Relaxed structures: AlAs0.9375P0.0625/GaAs0.6875P0.3125 on GaAs(110)

Each layer is strained to the substrate's lattice, and an alloy is one quasirandom cell.

A superlattice of the two layers (Al32As52Ga32P12), relaxed in r2SCAN:
128
Lattice="7.9917 0 0 0 11.302 0 0 0 31.6803" pbc="T T T"
Al 3.999 5.684 0.947
Al 0 0.016 0.959
As 2 4.241 1.008
As 5.992 4.242 0.995
Al 7.989 5.658 1.018
As 1.996 9.891 0.991
As 5.996 9.891 1.002
Al 3.996 11.293 1.029
As 4.004 1.406 3.021
As 7.984 1.403 2.984
Al 2 2.818 3.009
Al 5.992 2.833 2.997
As 4.006 7.076 2.977
As 7.982 7.078 3.015
Al 1.996 8.477 2.991
Al 5.995 8.516 3.04
As 1.998 4.243 4.998
As 5.994 4.244 4.995
Al 0 5.656 5.002
Al 3.996 5.658 4.98
As 1.999 9.895 4.986
P 5.994 9.892 4.996
Al 4.039 11.268 5.001
Al 7.949 11.27 4.98
As 4.003 1.403 6.986
As 7.985 1.402 6.973
Al 1.998 2.817 6.986
Al 5.994 2.826 6.989
As 4.005 7.081 6.974
As 7.983 7.083 6.988
Al 1.998 8.482 6.983
Al 5.994 8.517 6.951
Al 3.999 0.002 8.988
Al 7.989 0.003 8.983
As 1.998 4.244 8.987
As 5.994 4.244 8.984
Al 4.003 5.667 8.982
Al 7.986 5.666 8.987
As 1.998 9.893 8.985
As 5.994 9.889 8.994
As 4.002 1.406 10.989
As 7.987 1.405 10.989
Al 1.998 2.821 10.99
Al 5.994 2.827 10.979
As 4.004 7.079 10.989
As 7.984 7.081 10.989
Al 1.998 8.48 10.985
Al 5.994 8.514 11.036
As 1.998 4.241 12.985
As 5.995 4.243 12.973
Al 3.999 5.659 12.984
Al 7.989 5.659 12.979
As 1.999 9.895 12.98
P 5.994 9.891 12.993
Al 4.04 11.267 12.972
Al 7.948 11.266 12.976
As 4.011 1.394 14.956
As 7.976 1.393 14.967
Al 1.999 2.798 14.967
Al 5.993 2.826 14.966
As 4.014 7.095 14.971
As 7.973 7.096 14.959
Al 1.997 8.475 14.976
Al 5.995 8.551 14.98
As 1.998 4.244 16.944
Ga 4.043 11.265 16.944
As 5.994 4.245 16.958
Ga 3.999 5.674 16.972
Ga 7.989 5.672 16.954
As 1.998 9.894 16.965
P 5.994 9.893 16.956
Ga 7.945 11.268 16.964
As 4.001 1.38 18.928
Ga 2 2.803 18.925
Ga 5.991 2.809 18.939
As 7.985 7.109 18.93
Ga 5.995 8.552 18.937
As 7.985 1.381 18.961
As 4.002 7.107 18.965
Ga 1.996 8.518 18.986
As 1.998 4.238 20.907
As 5.993 4.241 20.911
Ga 7.985 5.655 20.891
P 1.999 9.891 20.92
P 5.992 9.892 20.91
Ga 3.997 11.219 20.893
Ga 4.002 5.68 20.959
Ga 7.989 11.243 20.957
As 4.002 1.383 22.848
As 7.985 7.103 22.85
Ga 2.044 8.468 22.822
P 7.982 1.374 22.86
Ga 1.948 2.754 22.858
Ga 6.041 2.765 22.853
P 4.003 7.1 22.861
Ga 5.948 8.503 22.854
As 1.997 4.238 24.808
As 5.994 4.238 24.811
Ga 0 5.664 24.822
Ga 3.996 5.687 24.777
As 1.998 9.893 24.812
P 5.992 9.89 24.802
Ga 4.042 11.256 24.819
Ga 7.944 11.277 24.779
As 4.004 1.376 26.799
As 7.983 1.376 26.797
Ga 2.002 2.798 26.786
Ga 5.989 2.812 26.8
As 4.004 7.101 26.794
As 7.982 7.105 26.796
Ga 1.994 8.514 26.832
Ga 5.997 8.554 26.78
As 1.998 4.241 28.759
As 5.993 4.241 28.773
Ga 3.999 5.678 28.797
Ga 7.988 5.652 28.755
P 1.999 9.891 28.766
P 5.993 9.892 28.754
Ga 3.996 11.22 28.764
Ga 7.991 11.246 28.803
P 0.002 1.388 30.706
As 3.994 1.391 30.719
Ga 1.952 2.774 30.713
Ga 6.04 2.765 30.714
As 0.002 7.092 30.719
P 3.995 7.09 30.703
Ga 2.044 8.472 30.666
Ga 5.95 8.472 30.666
